Relaxed structures: Ia-3 Sc2O3(100) on Pa-3 MgTe2(100)

1 cell of Sc2O3(100) on 2 of MgTe2(100), with [010] along [011]; the film is strained by +1.2% and +1.2% in the plane and −1.0% along its normal. The learned potential PET-MAD placed the film on the substrate, for up to three pairs of terminations. DFT then relaxed up to 6 Å on each side of the interface, with the rest of the substrate held and the rest of the film rigid, and the same atoms of each slab alone.

The interface (28 Mg, 96 O, 64 Sc and 56 Te atoms), relaxed in r2SCAN+rVV10:
244
Lattice="7.0431 7.0431 0 -7.0431 7.0431 0 0 0 60.48" pbc="T T F"
Te -0.823 2.591 7.779
Te -2.69 6.107 7.782
Te 4.353 6.107 7.782
Te -0.823 9.634 7.779
Mg -3.384 3.488 8.855
Mg -0.136 7.017 8.859
Mg 6.907 7.017 8.859
Mg -3.384 10.531 8.855
Te 0.804 4.244 9.308
Te -4.318 7.76 9.309
Te 2.725 7.76 9.309
Te 0.804 11.287 9.308
Te -0.826 0.832 11.447
Te -2.698 4.352 11.443
Te 4.345 4.352 11.443
Te -0.826 7.875 11.447
Mg 0.043 3.551 12.128
Mg -3.567 7.072 12.129
Mg 3.476 7.072 12.129
Mg 0.043 10.594 12.128
Te 2.724 2.724 12.968
Te -6.246 6.246 12.968
Te 0.797 6.246 12.968
Te 2.724 9.767 12.968
Te -0.798 2.724 14.894
Te -2.724 6.246 14.894
Te 4.319 6.246 14.894
Te -0.797 9.767 14.894
Mg 0 0 15.692
Mg -3.521 3.522 15.692
Mg 3.522 3.522 15.692
Mg 0 7.043 15.692
Te 0.797 4.319 16.489
Te -4.319 7.841 16.489
Te 2.724 7.841 16.489
Te 0.797 11.362 16.489
Te -0.797 0.798 18.416
Te -2.724 4.319 18.416
Te 4.319 4.319 18.416
Te -0.797 7.841 18.416
Mg 0 3.522 19.213
Mg -3.521 7.043 19.213
Mg 3.521 7.043 19.213
Mg 0 10.565 19.213
Te 2.724 2.724 20.011
Te -6.246 6.246 20.011
Te 0.797 6.246 20.011
Te 2.724 9.767 20.011
Te -0.798 2.724 21.937
Te -2.724 6.246 21.937
Te 4.319 6.246 21.937
Te -0.797 9.767 21.937
Mg 0 0 22.735
Mg -3.521 3.522 22.735
Mg 3.522 3.522 22.735
Mg 0 7.043 22.735
Te 0.797 4.319 23.533
Te -4.319 7.841 23.533
Te 2.724 7.841 23.533
Te 0.797 11.362 23.533
Te -0.797 0.798 25.459
Te -2.724 4.319 25.459
Te 4.319 4.319 25.459
Te -0.797 7.841 25.459
Mg -3.532 7.062 26.186
Mg -0.033 3.546 26.265
Mg 3.528 7.031 26.27
Mg -0.007 10.509 26.301
Te 2.655 2.722 26.948
Te 0.834 13.227 26.926
Te 0.799 6.251 27.097
Te 2.762 9.768 27.129
Te -2.822 6.367 28.812
Te -0.695 2.613 29.007
Te -0.843 9.868 29.163
Te 4.351 6.176 29.416
Mg -6.799 7.016 29.537
Mg 3.314 3.488 29.568
Mg -3.52 3.756 29.783
Mg -0.056 6.867 29.882
Te -4.255 7.92 30.623
Te 2.633 7.984 30.615
Te 0.798 4.12 30.786
Te 0.712 11.511 30.789
O -2.544 4.073 31.382
O -1.146 7.082 31.41
Sc -1.476 8.737 32.416
Sc -2.295 2.429 32.456
Sc -1.869 5.575 32.615
Sc 5.22 5.606 32.753
O 5.514 7.684 33.21
O -2.156 10.575 33.218
O -3.837 5.549 33.511
O 0.112 5.653 33.531
O 0.137 9.025 33.479
O 3.165 9.226 33.561
O -1.767 3.779 33.905
O 3.627 5.763 33.915
O -1.97 7.431 33.892
O -0.308 12.502 33.988
Sc -3.723 3.887 34.683
Sc -0.009 7.332 34.651
Sc 3.602 7.645 34.733
Sc -0.304 10.582 34.702
Sc 3.569 3.937 34.777
Sc -3.687 6.981 34.842
Sc 6.787 7.294 34.806
Sc -0.051 4.232 34.861
O -0.169 2.211 35.645
O -3.57 9.01 35.628
O 1.832 7.277 35.679
O 1.469 10.976 35.679
O 1.791 4.102 35.945
O -5.52 7.123 35.947
O 5.242 7.065 36.033
O -1.949 11.195 36.028
O -3.296 5.469 36.109
O -0.446 5.757 36.111
O -0.335 8.982 36.151
O 3.631 9.272 36.188
Sc 1.656 2.091 36.742
Sc 1.65 9.132 36.829
Sc -1.639 1.855 37.172
Sc -5.153 5.342 37.164
Sc 1.409 5.876 37.167
Sc -2.105 9.365 37.157
Sc 5.173 5.606 37.54
Sc -1.869 5.613 37.586
O -2.022 3.608 38.21
O 3.167 5.464 38.212
O -1.719 7.615 38.212
O 0.137 12.801 38.212
O 0.208 1.993 38.325
O 1.562 7.691 38.326
O -3.948 9.229 38.324
O 1.741 10.574 38.326
O -0.041 5.46 38.689
O -3.698 5.762 38.689
O 5.026 7.439 38.689
O -1.722 10.825 38.689
Sc -0.108 0.328 39.602
Sc -0.358 3.601 39.603
Sc -3.63 3.853 39.603
Sc 3.413 3.85 39.603
Sc 3.166 7.122 39.603
Sc -0.107 7.373 39.603
Sc -3.381 7.622 39.604
Sc 0.14 11.143 39.603
O 1.503 3.918 40.518
O -5.243 7.306 40.517
O 3.48 8.982 40.515
O -0.177 9.283 40.517
O -1.96 4.168 40.881
O 3.731 5.514 40.88
O -1.78 7.053 40.88
O -0.426 12.751 40.881
O -0.356 1.94 40.993
O 1.502 7.129 40.996
O -3.384 9.28 40.994
O 1.802 11.136 40.995
Sc 1.652 2.09 41.687
Sc 1.652 9.133 41.686
Sc -2.123 2.341 42.037
Sc 1.904 5.36 42.038
Sc -5.643 5.863 42.038
Sc -1.617 8.881 42.037
Sc -1.869 5.611 42.388
Sc 5.175 5.612 42.388
O -3.877 5.464 43.082
O 0.137 5.758 43.082
O 5.324 7.615 43.081
O -2.022 10.651 43.08
O 1.741 3.531 43.196
O -5.481 7.691 43.196
O 0.208 9.036 43.194
O 3.095 9.229 43.194
O -1.722 3.782 43.559
O 3.345 5.762 43.558
O -2.017 7.439 43.558
O -0.041 12.503 43.559
Sc -0.108 0.33 44.472
Sc -3.63 3.85 44.473
Sc 3.413 3.853 44.473
Sc 0.14 4.1 44.472
Sc -3.877 7.122 44.472
Sc -0.108 7.372 44.471
Sc 3.662 7.622 44.473
Sc -0.358 10.644 44.472
O -0.177 2.24 45.386
O 1.8 7.306 45.387
O -3.563 8.982 45.385
O 1.503 10.961 45.387
O -3.312 5.514 45.75
O 5.264 7.053 45.749
O -1.96 11.211 45.75
O -0.426 5.708 45.751
O 1.802 4.093 45.864
O -5.541 7.129 45.865
O -0.356 8.983 45.863
O 3.659 9.28 45.863
Sc 1.653 2.088 46.497
Sc 1.652 9.133 46.531
Sc -1.625 1.814 46.901
Sc -5.159 5.386 46.906
Sc 1.419 5.836 46.905
Sc -2.114 9.407 46.901
Sc 5.174 5.61 47.229
Sc -1.869 5.611 47.326
O 3.203 5.469 47.903
O 0.1 12.793 47.9
O 0.212 1.916 47.964
O 1.571 7.663 48.049
O -3.951 9.303 47.964
O 1.734 10.599 48.049
O -1.998 3.59 48.124
O -1.74 7.631 48.123
O -0.071 5.494 48.448
O -3.667 5.727 48.448
O 4.987 7.45 48.39
O -1.684 10.812 48.39
Sc -0.145 3.425 49.223
Sc -3.752 3.776 49.242
Sc 0.013 7.444 49.243
Sc -3.593 7.793 49.224
Sc 3.241 7.03 49.333
Sc 0.062 11.231 49.334
Sc -0.232 0.368 49.44
Sc 3.533 3.808 49.436
O 1.582 3.926 50.046
O -5.323 7.292 50.041
O 3.228 8.95 50.078
O 0.073 9.313 50.077
O -0.302 2.037 50.604
O 3.639 5.529 50.604
O -3.439 9.182 50.605
O -0.335 12.732 50.607
O 1.266 7.09 50.916
O 2.038 11.175 50.912
Sc 1.65 9.131 51.163
Sc 1.656 2.088 51.627
Sc 1.925 5.189 51.556
Sc -5.661 6.028 51.553
O 1.685 3.739 52.717
O -5.419 7.477 52.713

The strained slab of Ia-3 Sc2O3(100) alone (96 O and 64 Sc atoms), relaxed in r2SCAN+rVV10:
160
Lattice="7.0431 7.0431 0 -7.0431 7.0431 0 0 0 34.56" pbc="T T F"
O -1.938 3.969 6.594
O -1.827 7.262 6.594
Sc -2.177 2.509 7.744
Sc -1.883 5.616 7.678
Sc -1.589 8.723 7.744
Sc 5.16 5.615 8.131
O 5.532 7.664 8.424
O -2.257 10.61 8.422
O -3.841 5.566 8.708
O 0.075 5.665 8.708
O 0.114 9.049 8.713
O 3.162 9.225 8.713
O 3.594 5.796 9.237
O -0.318 12.478 9.237
O -1.811 3.764 9.268
O -1.955 7.467 9.268
Sc -3.759 3.895 9.875
Sc -0.007 7.336 9.875
Sc 3.579 7.716 9.977
Sc -0.302 10.558 9.978
Sc -0.251 0.254 10.067
Sc 3.528 3.934 10.067
Sc -0.084 4.277 10.087
Sc -3.682 6.954 10.086
O -0.161 2.209 10.87
O 1.825 7.299 10.924
O -3.605 9.023 10.87
O 1.453 10.975 10.924
O 1.765 4.116 11.195
O -5.531 7.115 11.195
O -3.317 5.447 11.348
O -0.449 5.785 11.348
O 5.242 7.08 11.275
O -1.965 11.194 11.275
O -0.338 8.993 11.414
O 3.616 9.282 11.414
Sc 1.639 2.094 11.985
Sc 1.639 9.137 12.08
Sc -1.647 1.868 12.406
Sc -5.161 5.341 12.408
Sc 1.396 5.89 12.408
Sc -2.119 9.364 12.406
Sc -1.882 5.616 12.819
Sc 5.16 5.616 12.784
O -2.035 3.613 13.453
O 3.154 5.469 13.454
O -1.732 7.62 13.454
O 0.124 12.806 13.454
O 0.195 1.998 13.567
O 1.549 7.696 13.569
O -3.96 9.234 13.567
O 1.728 10.579 13.569
O -0.054 5.465 13.932
O -3.711 5.767 13.931
O 5.013 7.444 13.931
O -1.735 10.831 13.932
Sc -0.121 0.333 14.845
Sc -0.37 3.606 14.845
Sc -3.643 3.858 14.846
Sc 3.4 3.855 14.845
Sc 3.153 7.127 14.845
Sc -0.12 7.378 14.845
Sc -3.394 7.627 14.846
Sc 0.127 11.149 14.845
O 1.49 3.923 15.76
O -5.256 7.311 15.76
O 3.467 8.987 15.758
O -0.19 9.288 15.759
O -1.972 4.173 16.123
O 3.718 5.519 16.123
O -1.792 7.058 16.122
O -0.439 12.756 16.124
O -0.369 1.945 16.236
O 1.489 7.134 16.238
O -3.397 9.285 16.236
O 1.789 11.141 16.237
Sc 1.639 2.095 16.929
Sc 1.639 9.139 16.929
Sc -2.135 2.346 17.279
Sc 1.891 5.365 17.28
Sc -5.655 5.868 17.28
Sc -1.63 8.886 17.28
Sc -1.882 5.616 17.631
Sc 5.162 5.617 17.631
O -3.889 5.469 18.324
O 0.124 5.763 18.324
O 5.311 7.62 18.323
O -2.035 10.656 18.322
O 1.728 3.536 18.438
O -5.494 7.696 18.438
O 0.195 9.041 18.437
O 3.083 9.234 18.436
O -1.735 3.787 18.801
O 3.332 5.767 18.801
O -2.03 7.444 18.8
O -0.054 12.508 18.801
Sc -0.12 0.335 19.715
Sc -3.643 3.855 19.715
Sc 3.4 3.858 19.715
Sc 0.127 4.105 19.715
Sc -3.89 7.127 19.714
Sc -0.121 7.377 19.714
Sc 3.649 7.627 19.715
Sc -0.37 10.649 19.715
O -0.19 2.245 20.628
O 1.788 7.311 20.629
O -3.576 8.987 20.627
O 1.49 10.966 20.63
O -3.325 5.519 20.992
O -0.439 5.713 20.993
O 5.251 7.058 20.991
O -1.973 11.216 20.992
O 1.789 4.098 21.106
O -5.554 7.134 21.107
O -0.369 8.989 21.105
O 3.646 9.285 21.105
Sc 1.64 2.093 21.739
Sc 1.639 9.138 21.773
Sc -1.638 1.819 22.143
Sc -5.171 5.391 22.148
Sc 1.407 5.842 22.147
Sc -2.127 9.412 22.143
Sc 5.161 5.615 22.471
Sc -1.882 5.616 22.569
O 3.191 5.474 23.145
O 0.087 12.798 23.143
O 0.199 1.921 23.206
O -3.964 9.308 23.206
O 1.558 7.668 23.291
O 1.721 10.604 23.291
O -2.011 3.595 23.366
O -1.753 7.636 23.366
O 4.974 7.455 23.633
O -1.697 10.817 23.632
O -0.084 5.499 23.69
O -3.68 5.732 23.691
Sc -0.158 3.43 24.465
Sc -3.765 3.781 24.484
Sc 0.001 7.449 24.485
Sc -3.606 7.798 24.466
Sc 3.228 7.035 24.575
Sc 0.05 11.236 24.576
Sc -0.245 0.373 24.682
Sc 3.52 3.813 24.678
O 1.569 3.931 25.288
O -5.335 7.297 25.283
O 3.216 8.955 25.321
O 0.06 9.318 25.32
O -0.315 2.042 25.846
O 3.626 5.534 25.846
O -3.452 9.187 25.848
O -0.348 12.737 25.849
O 1.253 7.095 26.158
O 2.025 11.18 26.154
Sc 1.637 9.136 26.405
Sc 1.913 5.194 26.799
Sc -5.673 6.033 26.795
Sc 1.643 2.093 26.869
O 1.672 3.744 27.959
O -5.432 7.482 27.955

The interface (28 Mg, 96 O, 64 Sc and 56 Te atoms), relaxed in r2SCAN+rVV10:
244
Lattice="7.0431 7.0431 0 -7.0431 7.0431 0 0 0 60.48" pbc="T T F"
Te -0.823 2.591 7.783
Te -2.69 6.107 7.786
Te 4.353 6.107 7.786
Te -0.823 9.634 7.783
Mg -3.384 3.488 8.859
Mg -0.136 7.017 8.863
Mg 6.907 7.017 8.863
Mg -3.384 10.531 8.859
Te 0.804 4.244 9.312
Te -4.318 7.76 9.314
Te 2.725 7.76 9.314
Te 0.804 11.287 9.312
Te -2.698 4.352 11.447
Te 4.345 4.352 11.447
Te -0.826 0.832 11.451
Te -0.826 7.875 11.451
Mg 0.043 3.551 12.132
Mg -3.567 7.072 12.134
Mg 3.476 7.072 12.134
Mg 0.043 10.594 12.132
Te 2.724 2.724 12.972
Te -6.246 6.246 12.972
Te 0.797 6.246 12.972
Te 2.724 9.767 12.972
Te -0.798 2.724 14.899
Te -2.724 6.246 14.899
Te 4.319 6.246 14.899
Te -0.797 9.767 14.899
Mg 0 0 15.696
Mg -3.521 3.522 15.696
Mg 3.522 3.522 15.696
Mg 0 7.043 15.696
Te 0.797 4.319 16.494
Te -4.319 7.841 16.494
Te 2.724 7.841 16.494
Te 0.797 11.362 16.494
Te -0.797 0.798 18.42
Te -2.724 4.319 18.42
Te 4.319 4.319 18.42
Te -0.797 7.841 18.42
Mg 0 3.522 19.218
Mg -3.521 7.043 19.218
Mg 3.521 7.043 19.218
Mg 0 10.565 19.218
Te 2.724 2.724 20.015
Te -6.246 6.246 20.015
Te 0.797 6.246 20.015
Te 2.724 9.767 20.015
Te -0.798 2.724 21.942
Te -2.724 6.246 21.942
Te 4.319 6.246 21.942
Te -0.797 9.767 21.942
Mg 0 0 22.739
Mg -3.521 3.522 22.739
Mg 3.522 3.522 22.739
Mg 0 7.043 22.739
Te 0.797 4.319 23.537
Te -4.319 7.841 23.537
Te 2.724 7.841 23.537
Te 0.797 11.362 23.537
Te -0.797 0.798 25.463
Te -2.724 4.319 25.463
Te 4.319 4.319 25.463
Te -0.797 7.841 25.463
Mg -0.023 3.533 26.159
Mg -3.463 6.982 26.305
Mg 3.503 7.038 26.307
Mg -0.021 10.545 26.279
Te 2.658 2.657 26.889
Te -6.214 6.218 26.993
Te 0.748 6.239 27.122
Te 2.712 9.772 27.069
Te -0.616 10.066 29.007
Te -2.759 6.008 29.134
Te 4.292 6.409 29.097
Mg -3.346 10.616 29.267
Mg 0.055 7.417 29.722
Mg 0.038 13.836 29.727
Te -0.899 2.563 29.811
Mg 2.846 10.599 29.904
Te -4.392 7.977 30.118
Te 1.138 4.377 30.507
Te 2.78 7.866 30.953
O -0.723 7.467 31.434
Te 0.666 11.67 31.482
Sc -1.05 5.853 32.574
Sc -4.454 9.487 32.619
Sc -0.869 2.027 32.848
Sc -0.663 8.941 32.833
O 1.317 12.382 33.345
O -0.532 4.069 33.43
O 6.102 7.151 33.366
O -2.803 8.829 33.385
O -2.733 5.627 33.508
O 1.276 9.009 33.477
O 2.735 4.077 33.616
O 1.041 1.861 33.71
O -0.661 7.231 34.046
O 4.619 9.215 34.006
O -0.865 10.569 34.065
Sc -6.299 6.903 34.578
Sc 1.044 10.76 34.661
Sc 1.027 3.817 34.838
Sc -2.293 4.046 34.791
Sc -2.62 7.247 34.808
Sc 4.704 7.341 34.816
Sc -2.681 10.569 34.836
Sc 1.148 7.637 34.931
O 4.627 5.4 35.703
O 0.949 5.678 35.703
O -4.509 7.355 35.656
O 2.919 10.736 35.712
O 2.93 7.531 36.009
O 6.252 7.593 36.045
O -0.638 3.461 36.073
O -2.237 8.902 36.088
O 0.694 9.151 36.124
O 0.75 12.392 36.06
O 2.626 3.541 36.23
O -2.321 5.672 36.211
Sc -4.328 5.517 36.844
Sc 2.787 5.53 36.848
Sc -0.519 5.272 37.221
Sc -4.042 8.782 37.203
Sc 2.53 9.322 37.202
Sc -0.975 12.805 37.193
Sc -0.739 2.008 37.555
Sc -0.782 9.045 37.575
O 1.245 2.149 38.245
O -0.913 7.042 38.243
O 4.275 8.898 38.245
O -0.61 11.049 38.244
O 1.317 5.428 38.357
O 4.204 5.62 38.357
O -4.193 6.965 38.359
O 2.671 11.125 38.359
O -0.909 3.83 38.721
O 6.43 7.217 38.722
O 1.068 8.895 38.722
O -2.589 9.197 38.721
Sc -2.769 3.513 39.635
Sc 1.001 3.763 39.635
Sc 0.751 7.035 39.635
Sc -2.522 7.287 39.636
Sc 4.522 7.285 39.636
Sc -5.794 7.535 39.635
Sc 1.001 10.808 39.635
Sc -2.272 11.057 39.636
O 2.909 3.697 40.55
O -2.455 5.373 40.548
O 0.932 12.718 40.549
O 2.612 7.352 40.55
O 0.682 2.099 40.914
O -0.851 7.603 40.913
O 4.839 8.949 40.913
O -0.671 10.487 40.912
O 0.753 5.375 41.026
O 4.767 5.671 41.026
O -4.132 7.528 41.027
O 2.611 10.563 41.028
Sc -4.282 5.525 41.719
Sc 2.76 5.524 41.72
Sc -1.014 5.775 42.07
Sc 3.013 8.794 42.07
Sc -4.534 9.298 42.07
Sc -0.509 12.316 42.07
Sc -0.76 2.003 42.421
Sc -0.76 9.046 42.421
O -0.61 4.006 43.114
O 6.13 7.042 43.112
O -2.768 8.898 43.114
O 1.245 9.192 43.114
O 2.671 4.082 43.228
O -2.839 5.62 43.226
O 2.85 6.965 43.228
O 1.317 12.471 43.227
O 1.068 1.852 43.591
O -0.613 7.217 43.591
O 4.454 9.197 43.591
O -0.909 10.873 43.591
Sc 1.001 3.765 44.505
Sc -2.272 4.014 44.505
Sc -6.292 7.035 44.505
Sc -2.521 7.285 44.505
Sc 4.521 7.287 44.505
Sc 1.249 7.535 44.505
Sc -2.769 10.556 44.505
Sc 1.001 10.806 44.504
O 4.588 5.373 45.417
O 0.932 5.675 45.418
O -4.431 7.352 45.42
O 2.909 10.74 45.419
O -0.671 3.444 45.782
O 6.192 7.603 45.782
O -2.204 8.949 45.782
O 0.682 9.142 45.783
O 2.611 3.52 45.898
O -2.276 5.671 45.896
O 2.911 7.528 45.896
O 0.753 12.418 45.895
Sc -4.304 5.522 46.587
Sc 2.771 5.518 46.567
Sc -0.514 5.242 46.925
Sc -4.082 8.81 46.925
Sc 2.509 9.302 46.925
Sc -1.001 12.819 46.944
Sc -0.677 2.008 47.275
Sc -0.794 9.068 47.294
O 4.324 8.915 47.895
O 1.264 2.185 47.984
O 1.306 5.41 48.012
O -0.619 11.037 47.992
O 4.221 5.642 48.072
O -4.219 6.969 48.055
O -0.937 7.058 48.099
O 2.619 11.094 48.147
O -0.92 3.848 48.409
O 6.484 7.202 48.442
O -2.638 9.206 48.446
O 1.02 8.903 48.475
Sc 0.819 6.895 49.195
Sc -2.679 3.481 49.297
Sc -2.706 7.258 49.257
Sc 4.613 7.353 49.283
Sc 0.945 10.723 49.367
Sc -2.434 11.056 49.358
Sc 0.94 3.745 49.593
Sc -5.835 7.743 49.552
O -2.625 5.352 50.104
O 2.629 7.341 50.058
O 2.871 3.995 50.277
O 0.924 12.787 50.513
O 0.532 2.131 50.559
O 4.669 8.983 50.582
O 0.679 5.585 50.686
O -4.046 7.447 50.749
O -0.773 10.571 50.657
O 4.814 5.835 50.767
O 2.347 10.56 51.031
Sc -4.169 5.557 51.2
Sc 2.585 5.739 51.35
Sc 3.021 8.665 51.548
Sc -0.647 12.228 51.528
O 2.873 7.14 52.714

The strained slab of Ia-3 Sc2O3(100) alone (96 O and 64 Sc atoms), relaxed in r2SCAN+rVV10:
160
Lattice="7.0431 7.0431 0 -7.0431 7.0431 0 0 0 34.56" pbc="T T F"
O -0.879 7.426 6.632
Sc -1.036 5.891 7.787
Sc -4.407 9.402 7.824
Sc -0.614 8.827 7.997
Sc -0.847 1.978 8.158
O -0.335 4.019 8.325
O 6.066 7.131 8.6
O -2.83 8.733 8.581
O 2.772 4.008 8.697
O 1.289 8.989 8.663
O -2.672 5.583 8.778
O 1.468 12.45 8.793
O 1.091 1.802 8.876
O -0.886 10.577 9.07
O 4.644 9.221 9.243
O -0.641 7.224 9.282
Sc -6.244 6.843 9.813
Sc 1.047 10.83 9.751
Sc 1.052 3.837 9.995
Sc -2.618 10.558 9.99
Sc -2.364 4.044 10.052
Sc -2.608 7.215 10.064
Sc 4.706 7.318 10.075
Sc 1.162 7.676 10.149
O 4.628 5.371 10.899
O 0.97 5.669 10.876
O -4.48 7.368 10.913
O 2.913 10.724 10.933
O -0.617 3.47 11.208
O 2.932 7.519 11.24
O 6.213 7.603 11.294
O -2.22 8.929 11.276
O 0.682 9.162 11.337
O 2.613 3.535 11.367
O 0.728 12.381 11.36
O -2.323 5.654 11.459
Sc -4.364 5.516 12.071
Sc 2.79 5.514 12.051
Sc -0.509 5.272 12.425
Sc -4.043 8.793 12.407
Sc 2.512 9.327 12.417
Sc -0.972 12.806 12.421
Sc -0.742 2.006 12.762
Sc -0.774 9.056 12.783
O 1.242 2.151 13.455
O -0.916 7.045 13.453
O 4.272 8.9 13.455
O -0.613 11.051 13.455
O 1.314 5.43 13.568
O 4.201 5.622 13.567
O -4.196 6.967 13.569
O 2.668 11.127 13.569
O -0.912 3.832 13.932
O 6.427 7.219 13.932
O 1.065 8.897 13.932
O -2.593 9.199 13.932
Sc -2.772 3.515 14.846
Sc 0.998 3.765 14.845
Sc 0.748 7.037 14.846
Sc -2.525 7.289 14.847
Sc 4.519 7.287 14.846
Sc -5.798 7.537 14.846
Sc 0.998 10.81 14.846
Sc -2.276 11.059 14.847
O 2.906 3.699 15.76
O -2.458 5.376 15.758
O 2.609 7.354 15.761
O 0.928 12.72 15.76
O 0.679 2.101 16.124
O -0.854 7.605 16.124
O 4.836 8.951 16.124
O -0.674 10.489 16.123
O 0.75 5.377 16.237
O 4.764 5.674 16.237
O -4.135 7.53 16.238
O 2.608 10.566 16.239
Sc -4.285 5.527 16.93
Sc 2.757 5.526 16.93
Sc -1.017 5.777 17.28
Sc 3.01 8.796 17.281
Sc -4.537 9.3 17.281
Sc -0.512 12.318 17.28
Sc -0.763 2.006 17.631
Sc -0.763 9.048 17.631
O -0.613 4.008 18.324
O 6.127 7.045 18.323
O -2.771 8.9 18.325
O 1.242 9.194 18.325
O 2.667 4.084 18.439
O -2.842 5.622 18.437
O 2.847 6.967 18.439
O 1.314 12.473 18.437
O 1.065 1.854 18.802
O -0.616 7.219 18.802
O 4.45 9.199 18.801
O -0.912 10.876 18.801
Sc 0.998 3.767 19.715
Sc -2.276 4.016 19.716
Sc -6.295 7.037 19.715
Sc -2.524 7.287 19.716
Sc 4.518 7.289 19.716
Sc 1.246 7.537 19.715
Sc -2.772 10.558 19.715
Sc 0.998 10.808 19.715
O 4.585 5.376 20.628
O 0.928 5.677 20.629
O -4.434 7.354 20.63
O 2.906 10.742 20.63
O -0.674 3.446 20.992
O 6.189 7.605 20.993
O -2.207 8.951 20.993
O 0.679 9.144 20.994
O 2.608 3.522 21.108
O -2.279 5.674 21.106
O 2.908 7.53 21.107
O 0.75 12.42 21.106
Sc -4.307 5.524 21.797
Sc 2.768 5.52 21.777
Sc -0.517 5.244 22.135
Sc -4.086 8.812 22.136
Sc 2.506 9.304 22.136
Sc -1.004 12.821 22.155
Sc -0.68 2.01 22.486
Sc -0.797 9.07 22.504
O 4.321 8.918 23.105
O 1.261 2.187 23.195
O 1.303 5.412 23.223
O -0.622 11.04 23.203
O 4.218 5.645 23.282
O -4.222 6.971 23.265
O -0.94 7.06 23.31
O 2.616 11.096 23.358
O -0.923 3.85 23.619
O 6.481 7.205 23.652
O 1.017 8.905 23.686
O -2.641 9.208 23.656
Sc 0.816 6.897 24.405
Sc -2.683 3.483 24.507
Sc -2.709 7.26 24.468
Sc 4.61 7.355 24.494
Sc 0.942 10.726 24.578
Sc -2.437 11.059 24.569
Sc 0.937 3.748 24.804
Sc -5.838 7.745 24.762
O -2.628 5.354 25.315
O 2.626 7.343 25.268
O 2.868 3.997 25.487
O 0.921 12.789 25.723
O 0.529 2.133 25.77
O 4.665 8.985 25.792
O 0.676 5.587 25.896
O -0.776 10.574 25.868
O 4.81 5.837 25.977
O -4.049 7.449 25.959
O 2.344 10.562 26.241
Sc -4.172 5.559 26.41
Sc 2.582 5.741 26.561
Sc -0.65 12.231 26.739
Sc 3.018 8.667 26.759
O 2.87 7.142 27.924
